Relaxed surfaces of Ti12CuLi7ClB32 (R3m)

Miller indices refer to the conventional cell with roughly a = 6.1 Å, c = 49.5 Å. A slab's termination, or an adsorbate's site, needn't be the most stable one. Unless it was free, the lattice is the bulk crystal's, which may come from another functional.

A (10-17) slab (96 B, 3 Cl, 3 Cu, 21 Li and 36 Ti atoms), relaxed in r2SCAN with the first 53 atoms held:
159
Lattice="6.0583 0 0 -3.0291 20.5148 0 0 0 26.5307" pbc="T T F"
B -1.513 15.789 11.56
B 1.513 15.789 11.56
Li 3.029 14.137 11.698
Li 0 14.101 11.799
B 0 19.911 11.762
B 3.029 19.912 11.762
B 1.514 3.543 11.949
B 4.545 3.543 11.949
Ti -1.517 18.105 12.018
Ti 1.517 18.105 12.018
B 0 7.67 12.131
Ti 0 1.73 12.207
Ti 3.029 1.728 12.208
B 3.029 7.643 12.168
B 0 16.337 12.241
B 3.029 16.296 12.275
Ti 1.512 5.883 12.386
Ti 4.546 5.883 12.386
B -1.514 20.432 12.465
B 1.514 20.432 12.465
Li 3.029 9.908 12.581
B 0 4.062 12.652
B 3.029 4.065 12.652
B 1.526 8.181 12.85
B 4.532 8.181 12.85
Cu 0 9.671 12.84
B 3.029 17.333 13.68
B 0 17.353 13.663
Li -1.463 15.613 13.833
Li 1.463 15.613 13.833
B 1.514 0.962 13.868
B 4.544 0.962 13.868
B 0 5.108 14.052
B 3.029 5.106 14.055
Ti 0 19.668 14.123
Ti 3.029 19.668 14.12
Ti 1.515 3.296 14.312
Ti 4.544 3.296 14.312
B 1.527 9.247 14.253
B 4.532 9.247 14.253
Cl 0 13.577 14.294
B -1.516 17.859 14.377
B 1.516 17.859 14.377
Ti 0 7.425 14.51
Ti 3.029 7.45 14.494
B 0 1.485 14.569
B 3.029 1.483 14.57
B 1.516 5.629 14.755
B 4.542 5.629 14.755
Li -1.457 11.533 14.766
Li 1.457 11.533 14.766
B 3.029 9.771 14.945
B 0 9.758 14.971
Li 0 11.421 6.702
B -1.53 12.786 7.45
B 1.53 12.786 7.45
Li 3.029 11.108 7.568
B 0 16.741 7.64
B 3.029 16.742 7.644
B 1.515 0.323 7.825
B 4.543 0.323 7.825
B 0 13.256 7.831
B 3.029 13.3 7.848
Ti -1.524 15.076 7.836
Ti 1.524 15.076 7.836
B 0 4.357 8.043
B 3.029 4.374 8.021
Ti 0 19.169 8.036
Ti 3.029 19.168 8.035
B -1.513 17.333 8.148
B 1.513 17.333 8.148
Ti 1.512 2.741 8.207
Ti 4.546 2.741 8.207
B 0 0.916 8.334
B 3.029 0.913 8.341
Li 0 6.654 8.379
B 1.509 4.976 8.579
B 4.549 4.976 8.579
Cu 3.029 6.448 8.632
B 0 14.276 9.395
B 3.029 14.321 9.407
Li -1.571 12.484 9.629
Li 1.571 12.484 9.629
B -1.514 18.382 9.626
B 1.514 18.382 9.626
B 0 1.97 9.823
B 3.029 1.972 9.823
Ti 0 16.585 9.942
Ti 3.029 16.595 9.949
B 1.501 6.111 10.016
B 4.557 6.111 10.016
Ti 1.514 0.172 10.141
Ti 4.544 0.172 10.141
Cl 3.029 10.496 10.051
B -1.513 14.752 10.145
B 1.513 14.752 10.145
Ti 0 4.316 10.308
Ti 3.029 4.283 10.332
B 0 18.887 10.343
B 3.029 18.885 10.343
B 1.513 2.494 10.535
B 4.545 2.494 10.535
Li 1.568 8.386 10.548
Li 4.49 8.386 10.548
B 0 6.642 10.713
B 3.029 6.624 10.751
B -1.517 18.915 15.794
B 1.517 18.915 15.794
Li 0 17.275 15.92
B 0 2.533 15.983
B 3.029 2.534 15.983
Li 3.029 17.224 16.043
Ti 1.516 0.725 16.191
Ti 4.543 0.725 16.191
B 1.516 6.661 16.175
B 4.543 6.661 16.175
Ti 0 4.86 16.38
Ti 3.029 4.861 16.38
B 0 10.752 16.397
B 3.029 10.771 16.358
B 0 19.425 16.521
B 3.029 19.464 16.484
Ti 1.516 8.977 16.568
Ti 4.542 8.977 16.568
Li 0 13.037 16.639
B 1.515 3.056 16.694
B 4.544 3.056 16.694
B 0 7.171 16.894
B 3.029 7.166 16.897
Cu 3.029 12.753 16.932
B -1.505 11.26 17.105
B 1.505 11.26 17.105
B 3.029 0.036 17.904
B 0 0.055 17.88
Li -1.57 18.838 18.104
Li 1.57 18.838 18.104
B 1.515 4.113 18.174
B 4.543 4.113 18.174
Ti 0 2.272 18.311
Ti 3.029 2.269 18.317
B 1.514 0.652 18.448
B 4.545 0.652 18.448
B 0 8.213 18.388
B 3.029 8.218 18.378
Ti 1.511 6.378 18.484
Ti 4.547 6.378 18.484
Cl 3.029 16.518 18.539
B -1.506 12.337 18.64
B 1.506 12.337 18.64
B 0 4.709 18.689
B 3.029 4.706 18.688
Ti 0 10.489 18.671
Ti 3.029 10.451 18.704
Li -1.622 14.568 18.842
Li 1.622 14.568 18.842
B 1.51 8.807 18.888
B 4.548 8.807 18.888
B 0 12.901 18.891
B 3.029 12.751 18.965

A (1 0 -1 10) slab (96 B, 3 Cl, 3 Cu, 21 Li and 36 Ti atoms), relaxed in r2SCAN with the first 64 atoms held:
159
Lattice="6.0583 0 0 0 24.0176 0 0 0 26.5819" pbc="T T F"
Li 1.566 13.953 11.229
Li 4.492 13.953 11.229
Cu 3.029 7.93 11.293
B 1.513 16.26 11.371
B 4.546 16.26 11.371
B 1.516 1.741 11.49
B 4.543 1.741 11.49
Ti 1.517 4.12 11.51
Ti 4.541 4.12 11.51
B 1.503 6.464 11.564
B 4.555 6.464 11.564
Cl 3.029 12.03 12.04
B 0 21.642 12.033
B 3.029 21.643 12.033
Ti 0 -0.001 12.063
Ti 3.029 0 12.061
B 0 2.378 12.09
B 3.029 2.374 12.091
B 1.513 17.549 12.556
B 4.545 17.549 12.556
Ti 1.517 19.909 12.601
Ti 4.542 19.909 12.601
B 1.514 22.279 12.634
B 4.544 22.279 12.634
B 1.502 7.76 12.758
B 4.556 7.76 12.758
Li 1.572 10.1 12.863
Li 4.486 10.1 12.863
Li 3.029 15.947 12.982
Li 0 15.929 13.088
B 0 18.208 13.131
B 3.029 18.173 13.171
B 0 3.648 13.289
B 3.029 3.649 13.286
Ti 0 6.033 13.311
Ti 3.029 6.011 13.331
B 0 8.397 13.348
B 3.029 8.389 13.375
B 1.515 23.553 13.832
B 4.543 23.553 13.832
Ti 1.514 1.911 13.859
Ti 4.544 1.911 13.859
B 1.513 4.286 13.886
B 4.545 4.286 13.886
B 0 0.171 14.432
B 3.029 0.173 14.43
B 3.029 19.441 14.373
B 0 19.457 14.352
Ti 0 21.817 14.4
Ti 3.029 21.817 14.397
B 0 9.655 14.542
B 3.029 9.636 14.583
Li 3.029 11.938 14.592
Li 1.463 17.774 14.825
Li 4.595 17.774 14.825
Cu 0 11.75 14.889
B 1.516 20.081 14.967
B 4.542 20.081 14.967
B 1.514 5.561 15.086
B 4.545 5.561 15.086
Ti 1.512 7.941 15.106
Ti 4.546 7.941 15.106
B 1.526 10.285 15.16
B 4.532 10.285 15.16
Li 3.029 4.161 7.421
B 3.029 1.845 7.504
B 0 1.859 7.479
Cu 0 4.006 7.718
Ti 1.516 0.283 7.947
Ti 4.542 0.283 7.947
B 1.521 2.547 7.922
B 4.537 2.547 7.922
B 1.514 21.856 7.995
B 4.544 21.856 7.995
B 0 22.528 8.399
B 3.029 22.529 8.392
B 0 17.784 8.536
B 3.029 17.787 8.539
Ti 0 20.248 8.498
Ti 3.029 20.247 8.498
Li 0 12.342 8.653
B 1.513 18.459 8.93
B 4.545 18.459 8.93
Ti 1.523 16.181 9.03
Ti 4.535 16.181 9.03
B 1.53 3.911 9.137
B 4.528 3.911 9.137
B 1.529 13.856 9.051
B 4.529 13.856 9.051
Li 1.518 6.181 9.302
Li 4.54 6.181 9.302
B 0 14.39 9.34
B 3.029 14.43 9.351
Li 3.029 12.212 9.477
Ti 3.029 2.203 9.741
B 3.029 4.555 9.735
B 0 23.833 9.673
B 3.029 23.83 9.673
Ti 0 2.177 9.77
B 0 4.557 9.762
B 1.514 19.756 10.2
B 4.544 19.756 10.2
B 1.516 0.454 10.282
B 4.542 0.454 10.282
Ti 1.515 22.115 10.301
Ti 4.543 22.115 10.301
B 0 15.671 10.706
B 3.029 15.712 10.71
Ti 0 18.04 10.828
Ti 3.029 18.05 10.835
B 0 20.38 10.817
B 3.029 20.378 10.818
B 0 5.83 10.959
B 3.029 5.815 10.956
Li 0 8.114 11.083
B 0 1.458 15.637
B 3.029 1.458 15.636
Ti 0 3.822 15.619
Ti 3.029 3.82 15.619
B 0 6.188 15.719
B 3.029 6.192 15.715
Cl 0 15.709 15.752
B 1.514 2.098 16.245
B 4.544 2.098 16.245
B 1.514 21.382 16.161
B 4.544 21.382 16.161
Ti 1.512 23.731 16.158
Ti 4.546 23.731 16.158
Li 1.406 13.827 16.469
Li 4.652 13.827 16.469
B 1.523 11.582 16.573
B 4.535 11.582 16.573
Li 0 19.771 16.63
B 3.029 22.057 16.726
B 3.029 12.174 16.762
Li 3.029 19.783 16.777
B 0 22.001 16.803
Ti 0 9.739 16.926
Ti 3.029 9.771 16.88
B 0 12.046 16.872
B 0 7.482 16.996
B 3.029 7.479 17.007
Ti 1.517 5.687 17.421
Ti 4.541 5.687 17.421
B 1.519 8.155 17.401
B 4.539 8.155 17.401
B 1.514 3.402 17.509
B 4.545 3.402 17.509
B 0 4.077 17.913
B 3.029 4.081 17.912
B 3.029 23.375 17.919
Ti 0 1.602 17.985
Ti 3.029 1.605 17.977
B 0 23.347 17.964
B 1.516 0.033 18.388
B 4.542 0.033 18.388
Li 1.623 21.611 18.509
Li 4.435 21.611 18.509
Cl 3.029 19.733 19.115

A (0 2 -2 13) slab (160 B, 5 Cl, 5 Cu, 35 Li and 60 Ti atoms), relaxed in r2SCAN with the first 94 atoms held:
265
Lattice="6.0583 0 0 3.0291 40.0106 0 0 0 25.3417" pbc="T T F"
Ti 1.512 11.402 10.756
Ti 4.546 11.402 10.756
Ti 3.029 31.406 10.753
Ti 6.058 31.409 10.753
B 3.029 13.218 10.946
B 6.058 13.216 10.944
B 4.544 33.222 10.945
B 7.573 33.222 10.945
Li 4.595 27.397 11.137
Li 7.521 27.397 11.137
Li 6.058 7.341 11.211
Li 3.029 7.449 11.213
B 1.513 9.088 11.281
B 4.546 9.088 11.281
B 3.029 29.092 11.283
B 6.058 29.137 11.312
Cl 6.058 4.81 11.516
B 1.502 0.477 11.72
B 4.556 0.477 11.72
Cu 3.029 1.952 11.667
B 3.029 20.451 11.69
B 6.058 20.494 11.703
Li 6.058 2.273 11.808
Li 4.486 22.222 11.89
Li 7.63 22.222 11.89
B 1.516 16.361 12.054
B 4.543 16.361 12.054
B 3.029 36.367 12.053
B 6.058 36.364 12.052
Ti 6.058 18.164 12.235
Ti 3.029 18.186 12.254
Ti 4.541 38.194 12.251
Ti 7.575 38.194 12.251
B 3.029 12.224 12.384
B 6.058 12.224 12.385
B 1.526 19.978 12.418
B 4.532 19.978 12.418
B 4.544 32.229 12.385
B 7.572 32.229 12.385
B 3.029 40.001 12.438
B 6.058 39.972 12.434
Ti 1.514 14.043 12.578
Ti 4.544 14.043 12.578
Ti 3.029 34.047 12.577
Ti 6.058 34.049 12.578
B 1.513 8.11 12.733
B 4.545 8.11 12.733
B 3.029 28.094 12.717
B 6.058 28.117 12.731
B 3.029 15.861 12.771
B 6.058 15.863 12.774
B 4.545 35.87 12.772
B 7.571 35.87 12.772
Ti 3.029 9.91 12.912
Ti 6.058 9.913 12.911
Ti 4.542 29.916 12.914
Ti 7.575 29.916 12.914
B 1.515 11.726 13.103
B 4.544 11.726 13.103
B 3.029 31.731 13.103
B 6.058 31.733 13.105
Li 1.463 5.901 13.296
Li 4.595 5.901 13.296
B 3.029 7.596 13.442
Li 3.029 25.856 13.369
Li 6.058 25.964 13.371
B 4.542 27.603 13.439
B 7.575 27.603 13.439
B 6.058 7.641 13.471
Cl 3.029 23.325 13.674
Cu 6.058 20.467 13.826
B 6.058 38.966 13.848
B 1.527 18.992 13.879
B 4.532 18.992 13.879
B 3.029 39.009 13.861
Li 1.572 0.726 14.049
Li 4.486 0.726 14.049
Li 3.029 20.788 13.967
B 3.029 14.871 14.211
B 6.058 14.868 14.21
B 4.545 34.875 14.213
B 7.572 34.875 14.213
Ti 1.517 16.698 14.41
Ti 4.541 16.698 14.41
Ti 3.029 36.678 14.394
Ti 6.058 36.701 14.413
B 1.514 10.733 14.543
B 4.544 10.733 14.543
B 3.029 30.739 14.543
B 6.058 30.739 14.542
B 3.029 18.505 14.596
B 6.058 18.476 14.593
B 4.555 38.493 14.577
B 7.562 38.493 14.577
Li 3.029 4.915 6.904
Cu 6.058 4.705 7.23
B 1.509 3.452 7.577
B 4.549 3.452 7.577
B 6.058 23.299 7.647
B 3.029 23.371 7.606
B 1.515 19.365 7.81
B 4.543 19.365 7.81
Li 4.588 25.111 7.789
Li 7.529 25.11 7.789
B 3.029 39.42 7.818
B 6.058 39.424 7.812
B 4.549 22.883 7.907
B 7.568 22.883 7.907
Cl 6.059 26.887 7.918
Ti 1.526 1.106 7.978
Ti 4.532 1.106 7.978
B 6.058 2.824 7.996
B 3.029 2.943 7.993
Ti 3.029 21.048 7.958
Ti 6.058 21.014 7.978
B 3.029 15.29 8.157
B 6.058 15.293 8.157
B 4.544 35.311 8.162
B 7.573 35.311 8.162
Ti 1.516 16.969 8.309
Ti 4.542 16.969 8.309
B 3.029 18.804 8.34
B 6.058 18.793 8.327
Ti 3.029 36.992 8.305
Ti 6.058 36.995 8.306
B 4.541 38.832 8.332
B 7.576 38.832 8.332
B 1.515 11.254 8.519
B 4.544 11.254 8.519
B 3.029 31.265 8.521
B 6.058 31.269 8.522
Ti 3.029 12.884 8.613
Ti 6.058 12.882 8.613
Ti 4.544 32.894 8.609
Ti 7.572 32.894 8.609
B 1.514 14.715 8.686
B 4.544 14.715 8.686
B 3.029 34.736 8.695
B 6.058 34.733 8.688
Li 6.058 28.961 8.948
Li 1.51 8.991 8.971
Li 4.548 8.991 8.971
Li 3.029 28.996 8.965
B 3.029 10.662 9.097
B 6.058 10.663 9.099
B 4.544 30.679 9.106
B 7.572 30.679 9.106
B 6.058 1.846 9.503
B 3.029 1.903 9.498
B 4.551 21.918 9.517
B 7.566 21.918 9.517
Cu 3.029 23.473 9.664
Li 1.471 3.685 9.814
Li 4.587 3.685 9.814
B 3.029 17.817 9.865
B 6.058 17.818 9.868
Li 6.058 23.692 9.862
B 4.543 37.831 9.866
B 7.573 37.831 9.866
Ti 1.512 19.637 10.121
Ti 4.546 19.637 10.121
Ti 3.029 39.631 10.14
Ti 6.058 39.619 10.113
B 1.506 1.431 10.247
B 4.552 1.431 10.247
B 1.515 13.717 10.21
B 4.544 13.717 10.21
B 3.029 33.725 10.208
B 6.058 33.727 10.208
B 3.029 21.431 10.257
B 6.058 21.449 10.254
B 3.029 9.584 10.534
B 6.058 9.582 10.536
Ti 3.029 15.529 10.458
Ti 6.058 15.529 10.461
B 4.544 29.606 10.546
B 7.572 29.606 10.546
Ti 4.543 35.538 10.46
Ti 7.574 35.538 10.46
B 1.516 17.337 10.601
B 4.542 17.337 10.601
B 3.029 37.343 10.597
B 6.058 37.343 10.599
Ti 3.029 12.556 14.694
Ti 6.058 12.558 14.696
Ti 4.544 32.563 14.696
Ti 7.572 32.563 14.696
B 3.029 6.623 14.891
B 6.058 6.643 14.903
B 1.514 14.374 14.948
B 4.544 14.374 14.948
B 4.542 26.648 14.905
B 7.575 26.648 14.905
Ti 1.516 8.469 15.037
Ti 4.542 8.469 15.037
Ti 3.029 28.478 15.028
Ti 6.058 28.472 15.032
B 3.029 34.379 14.951
B 6.058 34.374 14.951
B 3.029 10.267 15.284
B 6.058 10.268 15.286
B 4.544 30.271 15.285
B 7.573 30.271 15.285
Li 3.029 4.359 15.442
Li 4.471 24.405 15.398
Li 7.645 24.405 15.398
Li 6.058 4.48 15.45
B 1.519 6.188 15.643
B 4.54 6.188 15.642
B 6.058 26.19 15.635
B 3.029 26.233 15.676
B 6.058 17.41 16.035
Cu 3.029 38.899 15.966
Cl 3.029 1.753 16.119
B 3.029 17.445 16.057
B 4.553 37.44 16.093
B 7.564 37.44 16.093
Li 6.058 39.214 16.192
Li 4.641 19.225 16.254
Li 7.475 19.225 16.254
B 1.515 13.372 16.466
B 4.543 13.372 16.466
Ti 3.029 15.218 16.548
Ti 6.058 15.214 16.545
B 3.029 33.373 16.472
B 6.058 33.374 16.476
Ti 4.546 35.206 16.542
Ti 7.57 35.206 16.542
B 1.514 16.845 16.636
B 4.544 16.845 16.636
B 6.058 36.844 16.658
B 3.029 36.862 16.681
B 3.029 9.283 16.822
B 6.058 9.276 16.815
Ti 1.513 11.115 16.841
Ti 4.545 11.115 16.841
B 4.542 29.277 16.813
B 7.575 29.277 16.813
Ti 3.029 31.119 16.841
Ti 6.058 31.117 16.843
B 3.029 12.796 16.996
B 6.058 12.796 16.997
B 4.543 32.798 17.002
B 7.573 32.798 17.002
B 1.514 5.206 17.229
B 4.544 5.206 17.229
Ti 6.058 7.014 17.191
Ti 3.029 7.06 17.189
B 3.029 25.212 17.237
B 6.058 25.187 17.189
Ti 4.551 27.032 17.191
Ti 7.565 27.032 17.191
B 1.512 8.704 17.342
B 4.547 8.704 17.342
B 3.029 28.706 17.339
B 6.058 28.701 17.334
Cl 6.058 20.838 17.413
Li 1.576 3.037 17.616
Li 4.482 3.037 17.616
B 6.058 4.679 17.583
B 3.029 4.806 17.591
B 4.549 24.738 17.592
B 7.568 24.738 17.592
Li 6.058 23.06 17.857
Li 3.029 23.246 18.181
